Relaxed structures from a DFT study of F on O's site in amorphous InGaZnO4 of low density (4.75 g/cm³)

They can include metastable forms and reference structures, such as a clean host or a free molecule. Learned potentials proposed many of the starting structures, and made any amorphous part.

A periodic cell (FGa24In24O95Zn24, charge +1), relaxed in r2SCAN:
168
Lattice="13.7735 0 0 0 13.7735 0 0 0 13.7735" pbc="T T T"
O 8.647 8.463 0.016
O 3.493 9.824 0.045
O 0.912 12.279 0.122
Ga 13.157 1.528 0.179
O 11.965 0.134 0.284
O 2.583 7.038 0.333
O 8.65 2.191 0.444
O 5.729 7.745 0.397
O 5.419 2.789 0.607
O 9.876 5.413 0.586
Ga 1.898 10.789 0.598
Ga 2.621 5.192 0.66
In 10.604 8.924 0.687
Ga 7.515 7.138 0.811
Zn 12.608 12.125 0.758
Zn 4.777 1.019 0.944
O 3.044 0.269 1.021
O 6.799 10.862 1.003
Zn 7.027 12.714 1.064
O 12.37 4.849 1.322
O 7.254 5.331 1.483
In 4.067 7.678 1.658
O 8.8 13.341 1.804
O 13.362 2.077 1.911
O 4.064 5.341 1.905
Zn 5.611 4.163 1.962
O 1.529 4.572 2.101
Ga 10.915 5.741 2.08
O 6.154 0.363 2.261
Ga 13.61 3.888 2.298
O 11.084 7.539 2.281
O 9.837 10.053 2.333
O 2.351 11.351 2.292
In 8.08 1.442 2.36
Zn 7.719 9.948 2.389
O 7.689 7.98 2.583
O 11.978 12.501 2.596
O 4.86 9.442 2.811
In 2.391 13.537 2.891
Zn 12.737 0.443 2.969
In 10.021 12.041 2.96
O 7.062 3.113 3.107
Zn 8.103 4.79 3.232
Ga 3.779 10.842 3.287
O 10.024 4.867 3.469
O 3.153 7.42 3.494
Zn 10.069 8.467 3.513
O 3.715 1.373 3.698
In 2.647 5.425 3.663
O 0.646 13.765 3.834
Ga 5.238 0.318 3.869
O 4.143 12.568 3.939
O 13.023 4.164 4.003
O 8.015 11.001 4.075
O 9.404 2.002 4.238
Ga 7.506 7.507 4.367
In 11.146 3.446 4.507
O 6.936 5.813 4.468
O 3.996 4.123 4.637
O 12.072 1.3 4.718
In 4.4 8.544 4.716
Zn 7.528 2.333 4.924
O 9.756 12.888 4.917
O 6.683 0.462 4.984
O 3.349 10.283 5.048
Zn 7.793 12.697 4.994
Ga 3.246 2.502 5.107
O 9.099 8.175 5.052
Ga 10.403 0.742 5.278
O 1.466 5.742 5.368
O 1.446 2.589 5.47
O 6.482 8.661 5.553
In 0.337 0.802 5.711
In 5.526 4.946 5.774
In 8.263 9.928 5.874
Zn 3.174 11.954 5.886
In 0.197 4.238 5.959
O 4.441 6.999 6.067
O 6.745 3.341 6.225
O 11.912 3.813 6.429
O 1.908 13.33 6.413
O 4.054 1.68 6.537
Zn 2.693 6.405 6.633
O 7.434 11.774 6.82
O 10.236 1.456 7.004
Zn 5.739 2.165 7.308
In 5.853 7.744 7.448
O 4.318 12.703 7.351
Ga 3.128 0.406 7.499
O 13.316 1.496 7.556
Ga 11.717 2.44 7.649
O 3.535 4.834 7.649
O 9.384 9.833 7.625
Ga 6.09 12.835 7.554
O 6.076 5.579 7.68
O 6.833 0.661 7.904
Zn 8.694 0.976 8.003
O 0.644 4.258 8.143
O 2.178 7.14 8.382
O 7.636 7.552 8.44
In 8.637 11.396 8.701
Zn 0.886 2.231 8.808
O 4.939 9.008 8.815
Ga 2.109 5.212 8.881
O 2.465 1.143 9.015
Ga 7.388 5.797 8.971
O 5.61 2.98 9.066
Ga 4.818 4.644 9.055
Zn 9.103 8.541 9.072
O 9.384 13.184 9.094
O 12.617 6.84 9.213
F 6.413 11.878 9.2
O 11.48 3.173 9.347
O 8.89 5.05 9.517
Zn 3.428 8.152 9.615
In 0.562 7.881 9.736
In 13.066 4.809 9.796
O 8.406 1.846 9.868
Zn 9.662 3.405 10.147
Ga 6.525 1.943 10.234
O 3.28 4.434 10.153
O 5.951 5.701 10.184
In 6.06 9.992 10.246
O 8.184 10.041 10.244
O 1.162 5.885 10.503
Ga 9.335 0.342 10.642
O 5.455 0.447 10.569
Zn 3.5 1.039 10.602
O 0.238 2.892 10.566
O 2.029 9.079 10.579
O 9.586 7.665 10.77
Zn 12.331 2.09 10.969
O 12.998 9.043 10.989
In 11.639 7.429 11.051
O 10.969 0.847 11.218
Zn 8.977 5.827 11.317
O 11.958 5.407 11.444
O 3.656 7.14 11.387
Ga 2.767 5.445 11.613
O 6.345 8.623 11.791
O 5.446 11.212 11.815
O 6.555 2.806 11.919
Zn 8.347 8.722 11.905
Ga 5.061 12.996 11.94
O 3.213 13.236 11.922
Zn 1.581 2.84 12.047
O 9.568 4.026 12.034
O 3.459 2.274 12.068
In 5.629 6.596 12.079
O 8.636 0.103 12.309
In 2.41 8.47 12.548
Ga 4.866 3.247 12.67
O 7.583 6.088 12.722
O 4.383 5.014 12.778
Ga 12.971 9.4 12.803
O 0.866 1.252 12.946
O 1.761 4.571 12.935
Zn 7.231 1.29 12.97
O 11.963 2.592 12.992
O 11.828 7.911 13.119
In 11.418 4.588 13.194
In 10.3 1.028 13.269
Ga 2.045 13.642 13.281
O 5.932 13.678 13.436
In 5.608 9.855 13.471
O 0.86 9.445 13.593
In 8.221 4.242 13.665
O 11.885 10.536 13.758

A periodic cell (FGa24In24O95Zn24, charge +1), relaxed in HSE06:
168
Lattice="13.7735 0 0 0 13.7735 0 0 0 13.7735" pbc="T T T"
O 8.668 8.453 0.023
O 3.483 9.861 0.009
O 0.907 12.277 0.099
Ga 13.146 1.53 0.185
O 11.947 0.146 0.262
O 2.583 7.061 0.35
O 8.656 2.199 0.438
O 5.723 7.755 0.404
O 5.396 2.784 0.585
O 9.905 5.398 0.591
Ga 1.885 10.793 0.587
Ga 2.567 5.223 0.693
In 10.614 8.922 0.695
Zn 12.584 12.133 0.737
Ga 7.506 7.153 0.81
Zn 4.767 1.01 0.926
O 3.025 0.273 1.032
O 6.792 10.847 1.003
Zn 7.013 12.702 1.067
O 12.382 4.855 1.325
O 7.266 5.334 1.466
In 4.081 7.643 1.673
O 8.774 13.331 1.849
O 13.351 2.079 1.913
Zn 5.614 4.174 1.904
O 4.042 5.33 1.895
O 1.503 4.594 2.13
Ga 10.932 5.744 2.087
O 6.135 0.364 2.247
In 8.066 1.434 2.34
Ga 13.594 3.883 2.317
O 11.094 7.541 2.283
O 9.864 10.064 2.342
O 2.32 11.351 2.286
Zn 7.744 9.951 2.387
O 7.672 7.984 2.58
O 11.971 12.519 2.581
O 4.806 9.433 2.813
In 2.394 13.538 2.898
Zn 12.752 0.442 3.001
In 10.033 12.051 2.969
O 7.091 3.103 3.084
Zn 8.111 4.788 3.224
Ga 3.731 10.832 3.288
O 10.038 4.871 3.468
O 3.183 7.385 3.506
Zn 10.123 8.495 3.536
O 3.713 1.36 3.729
In 2.635 5.418 3.685
O 0.667 0.003 3.854
Ga 5.232 0.299 3.858
O 4.126 12.555 3.923
O 13.01 4.148 4.019
O 8.034 10.984 4.092
O 9.429 2.016 4.262
Ga 7.517 7.512 4.359
In 11.135 3.455 4.529
O 6.944 5.82 4.457
O 12.086 1.288 4.746
O 3.974 4.129 4.665
In 4.394 8.55 4.718
O 6.691 0.445 4.945
Zn 7.526 2.315 4.906
O 9.77 12.897 4.914
O 9.107 8.175 5.041
O 3.322 10.27 5.049
Zn 7.811 12.684 5.008
Ga 3.242 2.496 5.129
Ga 10.416 0.747 5.293
O 1.454 5.737 5.379
O 1.439 2.587 5.489
O 6.486 8.655 5.546
In 0.34 0.801 5.729
In 5.537 4.953 5.745
In 8.265 9.912 5.874
Zn 3.147 11.928 5.912
In 0.194 4.236 5.971
O 4.436 7.024 6.074
O 6.713 3.33 6.186
O 11.914 3.808 6.436
O 1.888 13.313 6.439
O 4.031 1.679 6.566
Zn 2.687 6.42 6.641
O 7.429 11.757 6.83
O 10.244 1.442 7.023
Zn 5.737 2.165 7.305
O 4.316 12.695 7.349
In 5.856 7.741 7.443
Ga 3.117 0.389 7.51
O 13.315 1.495 7.565
O 6.071 5.576 7.645
O 9.398 9.838 7.607
Ga 6.086 12.821 7.562
Ga 11.719 2.438 7.658
O 3.523 4.865 7.666
O 6.833 0.648 7.872
Zn 8.697 0.952 8.022
O 0.644 4.27 8.156
O 2.158 7.159 8.389
O 7.669 7.524 8.358
In 8.644 11.378 8.688
Zn 0.884 2.23 8.819
O 4.969 8.984 8.838
Ga 2.106 5.23 8.896
Ga 7.393 5.788 8.919
O 2.453 1.12 9.022
Ga 4.818 4.656 9.045
Zn 9.104 8.524 9.047
O 5.63 2.999 9.057
O 9.373 13.155 9.113
O 12.623 6.837 9.232
F 6.406 11.868 9.2
O 11.485 3.18 9.349
O 8.868 5.03 9.505
Zn 3.415 8.17 9.615
In 0.557 7.882 9.745
In 13.081 4.817 9.81
O 8.399 1.823 9.876
Zn 9.655 3.395 10.141
O 5.957 5.748 10.136
Ga 6.515 1.94 10.226
O 3.293 4.462 10.154
O 8.177 10.023 10.21
In 6.067 9.989 10.261
O 1.174 5.896 10.513
Ga 9.333 0.325 10.649
O 5.454 0.441 10.561
Zn 3.493 1.02 10.608
O 0.24 2.904 10.575
O 2.014 9.074 10.592
O 9.597 7.658 10.758
Zn 12.329 2.101 10.964
O 12.984 9.041 10.985
In 11.641 7.427 11.057
O 10.96 0.862 11.208
Zn 8.969 5.82 11.295
O 3.666 7.166 11.407
O 11.988 5.417 11.462
Ga 2.803 5.462 11.622
O 6.359 8.633 11.809
O 5.45 11.208 11.815
O 6.546 2.788 11.905
Zn 8.361 8.707 11.908
Ga 5.063 12.99 11.935
O 3.218 13.24 11.941
O 3.456 2.288 12.046
O 9.579 4.037 12.031
In 5.65 6.602 12.046
Zn 1.582 2.852 12.062
O 8.652 0.105 12.32
Ga 4.865 3.251 12.649
In 2.415 8.485 12.555
O 4.432 5.025 12.73
O 7.588 6.09 12.713
Ga 12.966 9.403 12.796
O 1.797 4.589 12.942
O 0.864 1.265 12.968
Zn 7.234 1.291 12.961
O 11.959 2.601 12.998
O 11.822 7.922 13.114
In 10.304 1.055 13.246
In 11.437 4.596 13.196
Ga 2.035 13.646 13.286
O 5.936 13.674 13.425
In 5.593 9.857 13.477
O 0.854 9.444 13.585
In 8.258 4.262 13.666
O 11.874 10.531 13.748

A periodic cell (FGa24In24O95Zn24, charge -1), relaxed in r2SCAN:
168
Lattice="13.7735 0 0 0 13.7735 0 0 0 13.7735" pbc="T T T"
O 3.494 9.792 0.092
O 11.94 0.173 0.173
Ga 13.16 1.541 0.198
O 0.903 12.271 0.16
O 2.573 7.058 0.336
O 5.719 7.787 0.337
O 8.619 2.265 0.49
O 5.413 2.833 0.583
O 9.893 5.466 0.6
Ga 1.894 10.786 0.625
Ga 2.636 5.221 0.666
In 10.512 8.981 0.651
Ga 7.483 7.198 0.793
Zn 12.431 12.171 0.776
Zn 4.738 1.063 0.893
O 6.717 10.878 0.997
Zn 6.981 12.732 1.011
O 3.021 0.284 1.052
O 12.393 4.922 1.337
O 7.257 5.403 1.491
In 4.063 7.778 1.623
O 13.319 2.104 1.931
Zn 5.623 4.196 1.941
O 4.079 5.376 1.897
O 8.696 13.344 1.857
O 1.541 4.592 2.106
Ga 10.929 5.817 2.089
O 6.072 0.392 2.205
Ga 13.616 3.919 2.298
O 11.048 7.621 2.264
O 9.744 10.119 2.296
O 2.378 11.338 2.322
In 7.993 1.438 2.366
Zn 7.559 10.02 2.477
O 7.654 8.028 2.59
O 11.815 12.59 2.593
O 4.921 9.462 2.859
In 2.404 13.527 2.933
Zn 12.699 0.458 3.01
O 7.07 3.168 3.099
In 9.863 12.076 3.062
Zn 8.137 4.827 3.213
Ga 3.815 10.849 3.323
O 10.053 4.925 3.472
O 3.168 7.465 3.469
Zn 9.994 8.563 3.47
O 3.711 1.362 3.723
In 2.685 5.459 3.658
O 0.625 13.76 3.828
Ga 5.261 0.332 3.863
O 13.039 4.188 4.004
O 4.178 12.57 3.971
O 9.462 2.057 4.215
O 7.994 11.048 4.161
Ga 7.515 7.522 4.382
In 11.16 3.473 4.502
O 6.994 5.807 4.495
O 4 4.109 4.617
In 4.428 8.533 4.748
O 6.787 0.529 4.846
O 12.081 1.304 4.756
Zn 7.634 2.387 4.917
O 9.108 8.204 5.045
O 9.704 12.938 5.023
Ga 3.256 2.494 5.133
O 3.377 10.278 5.077
Ga 10.394 0.784 5.313
Zn 7.731 12.709 5.311
O 1.49 5.749 5.359
O 1.449 2.585 5.474
O 6.496 8.645 5.576
In 0.353 0.788 5.729
In 5.566 4.871 5.742
In 0.217 4.242 5.959
O 4.484 6.927 6.027
In 8.284 9.924 5.97
Zn 3.303 11.943 5.966
O 6.729 3.239 6.237
O 11.926 3.839 6.42
O 1.945 13.329 6.393
O 4.065 1.671 6.551
Zn 2.736 6.383 6.641
O 10.175 1.541 7.007
O 7.472 11.668 6.999
Zn 5.846 1.896 7.261
O 4.334 12.702 7.445
Ga 3.156 0.389 7.523
O 13.29 1.503 7.548
In 5.905 7.649 7.464
Ga 11.69 2.467 7.646
O 3.507 4.795 7.637
O 6.072 5.471 7.655
O 9.521 9.818 7.65
O 6.845 0.374 7.928
Zn 8.72 0.785 8.052
O 0.64 4.26 8.14
O 7.795 7.335 8.243
Ga 6.032 12.458 8.187
O 2.176 7.124 8.379
Zn 0.86 2.239 8.792
O 4.991 8.886 8.794
In 8.859 11.434 8.779
Ga 2.116 5.201 8.884
Ga 7.439 5.643 8.907
O 2.414 1.135 9.005
O 5.588 2.873 8.979
Ga 4.831 4.553 9.004
Zn 9.074 8.486 9.01
O 9.834 13.189 9.04
O 12.618 6.854 9.209
O 11.514 3.235 9.326
O 8.854 4.801 9.548
Zn 3.461 8.168 9.606
In 0.578 7.856 9.749
In 13.048 4.818 9.781
O 8.32 1.68 9.88
In 6.091 10.33 10.01
O 3.3 4.413 10.142
O 5.979 5.645 10.123
Ga 6.466 1.832 10.175
O 8.253 9.948 10.17
Zn 9.662 3.154 10.258
F 7.753 12.625 10.396
O 5.323 0.376 10.462
O 1.17 5.859 10.501
Zn 3.421 1.042 10.606
O 0.25 2.883 10.575
O 2.035 9.079 10.565
Ga 9.209 0.137 10.666
O 9.555 7.559 10.733
Zn 12.329 2.123 10.948
In 11.604 7.449 11.038
O 13.009 9.027 11.013
O 10.722 1.2 11.126
Zn 8.972 5.732 11.262
O 3.641 7.141 11.376
O 12.001 5.445 11.461
Ga 2.809 5.433 11.604
O 6.282 8.711 11.616
O 6.511 2.72 11.849
Zn 8.277 8.716 11.789
O 5.362 11.239 11.79
Ga 5.014 13.011 11.917
O 3.158 13.251 11.942
In 5.659 6.652 11.961
O 3.457 2.281 12.075
Zn 1.582 2.846 12.058
O 9.594 3.992 12.095
O 8.729 0.113 12.469
In 2.416 8.483 12.539
Ga 4.884 3.265 12.627
O 4.436 5.041 12.724
O 7.573 6.08 12.68
Ga 12.955 9.394 12.828
Zn 7.27 1.296 12.947
O 1.799 4.579 12.941
O 0.873 1.269 12.981
O 12.025 2.662 13.006
O 11.768 7.941 13.119
In 10.301 1.227 13.226
In 11.437 4.651 13.207
In 5.632 9.868 13.349
Ga 2.021 13.635 13.321
O 5.904 13.726 13.383
O 0.853 9.445 13.599
In 8.235 4.3 13.701
O 8.589 8.487 13.707
O 11.858 10.552 13.75

A periodic cell (FGa24In24O95Zn24, charge -1), relaxed in HSE06:
168
Lattice="13.7735 0 0 0 13.7735 0 0 0 13.7735" pbc="T T T"
O 3.484 9.812 0.065
O 0.906 12.266 0.134
O 11.931 0.179 0.194
Ga 13.148 1.543 0.213
O 2.562 7.08 0.352
O 5.71 7.797 0.352
O 8.624 2.277 0.461
O 5.406 2.824 0.552
O 9.919 5.445 0.601
Ga 1.884 10.786 0.614
Ga 2.571 5.251 0.704
In 10.524 8.976 0.655
Ga 7.472 7.213 0.79
Zn 12.415 12.167 0.772
Zn 4.732 1.053 0.872
O 6.721 10.862 0.986
Zn 6.977 12.718 0.999
O 3.005 0.291 1.059
O 12.398 4.917 1.343
O 7.266 5.404 1.465
In 4.062 7.759 1.633
O 13.318 2.103 1.941
Zn 5.621 4.219 1.862
O 4.049 5.364 1.887
O 8.684 13.35 1.874
O 1.508 4.614 2.139
Ga 10.942 5.818 2.091
O 6.058 0.386 2.196
In 7.962 1.44 2.309
Ga 13.594 3.91 2.326
O 11.059 7.621 2.262
O 9.775 10.128 2.301
O 2.345 11.339 2.315
Zn 7.613 10.021 2.452
O 7.645 8.032 2.583
O 11.817 12.587 2.596
O 4.856 9.457 2.859
In 2.406 13.533 2.934
Zn 12.715 0.445 3.046
O 7.103 3.157 3.071
In 9.874 12.091 3.065
Zn 8.139 4.832 3.2
Ga 3.763 10.844 3.329
O 10.06 4.945 3.476
O 3.186 7.432 3.477
Zn 10.049 8.583 3.49
O 3.709 1.357 3.745
In 2.675 5.45 3.681
O 0.651 13.765 3.85
Ga 5.25 0.316 3.854
O 13.019 4.172 4.029
O 4.155 12.563 3.953
O 8.025 11.043 4.158
O 9.502 2.091 4.265
Ga 7.521 7.535 4.373
In 11.139 3.506 4.54
O 6.995 5.822 4.478
O 3.981 4.116 4.65
In 4.416 8.538 4.745
O 6.774 0.513 4.834
O 12.11 1.278 4.794
Zn 7.632 2.362 4.888
O 9.109 8.219 5.033
O 9.711 12.963 5.006
O 3.35 10.267 5.083
Ga 3.251 2.488 5.152
Ga 10.417 0.795 5.333
Zn 7.745 12.706 5.295
O 1.478 5.738 5.372
O 1.443 2.579 5.495
O 6.494 8.648 5.565
In 0.353 0.783 5.749
In 5.581 4.88 5.715
In 0.216 4.234 5.978
O 4.475 6.956 6.033
In 8.281 9.927 5.963
Zn 3.26 11.914 6.002
O 6.705 3.231 6.188
O 11.93 3.838 6.441
O 1.917 13.308 6.43
O 4.043 1.658 6.571
Zn 2.729 6.393 6.649
O 10.192 1.525 7.034
O 7.478 11.671 6.989
Zn 5.837 1.905 7.249
Ga 3.144 0.369 7.537
In 5.897 7.659 7.456
O 4.324 12.687 7.452
O 13.292 1.504 7.565
O 6.071 5.48 7.618
O 9.516 9.824 7.631
Ga 11.697 2.463 7.664
O 3.501 4.822 7.655
O 6.837 0.382 7.944
Zn 8.727 0.767 8.071
O 0.643 4.266 8.158
O 7.793 7.343 8.204
Ga 6.031 12.455 8.184
O 2.158 7.138 8.386
Zn 0.861 2.235 8.812
O 5.004 8.874 8.811
In 8.849 11.418 8.77
Ga 2.116 5.214 8.9
Ga 7.437 5.655 8.862
O 2.408 1.117 9.015
O 5.613 2.892 8.967
Ga 4.834 4.562 8.994
Zn 9.077 8.479 8.991
O 9.825 13.157 9.046
O 12.626 6.839 9.231
O 11.513 3.232 9.343
O 8.841 4.819 9.521
Zn 3.448 8.182 9.607
In 13.066 4.815 9.805
In 0.574 7.85 9.758
O 8.336 1.668 9.892
In 6.096 10.336 10.009
Ga 6.469 1.813 10.145
O 3.315 4.435 10.142
O 5.983 5.683 10.077
Zn 9.642 3.176 10.234
O 8.249 9.94 10.151
F 7.766 12.615 10.418
O 5.322 0.368 10.46
O 1.185 5.865 10.513
Zn 3.42 1.024 10.614
O 0.243 2.888 10.59
O 2.018 9.07 10.578
Ga 9.224 0.117 10.675
O 9.575 7.566 10.721
Zn 12.322 2.111 10.949
In 11.613 7.44 11.047
O 12.997 9.022 11.006
O 10.753 1.131 11.143
Zn 8.966 5.744 11.238
O 3.649 7.161 11.397
O 12.042 5.452 11.491
Ga 2.849 5.443 11.614
O 6.295 8.716 11.635
O 6.502 2.697 11.816
Zn 8.29 8.719 11.787
O 5.364 11.23 11.789
In 5.678 6.659 11.926
Ga 5.018 13.001 11.911
O 3.165 13.253 11.96
O 3.451 2.292 12.057
Zn 1.579 2.855 12.077
O 9.605 4.016 12.073
O 8.735 0.108 12.475
In 2.415 8.492 12.543
Ga 4.889 3.262 12.595
O 4.493 5.044 12.671
O 7.576 6.083 12.666
Ga 12.951 9.4 12.817
Zn 7.271 1.294 12.916
O 1.837 4.593 12.948
O 0.867 1.279 13.006
O 12.005 2.654 13.02
O 11.768 7.952 13.115
In 10.306 1.206 13.219
In 11.45 4.641 13.208
In 5.617 9.866 13.35
Ga 2.013 13.639 13.324
O 5.908 13.719 13.373
O 0.846 9.444 13.59
In 8.268 4.319 13.685
O 8.61 8.477 13.712
O 11.847 10.548 13.739
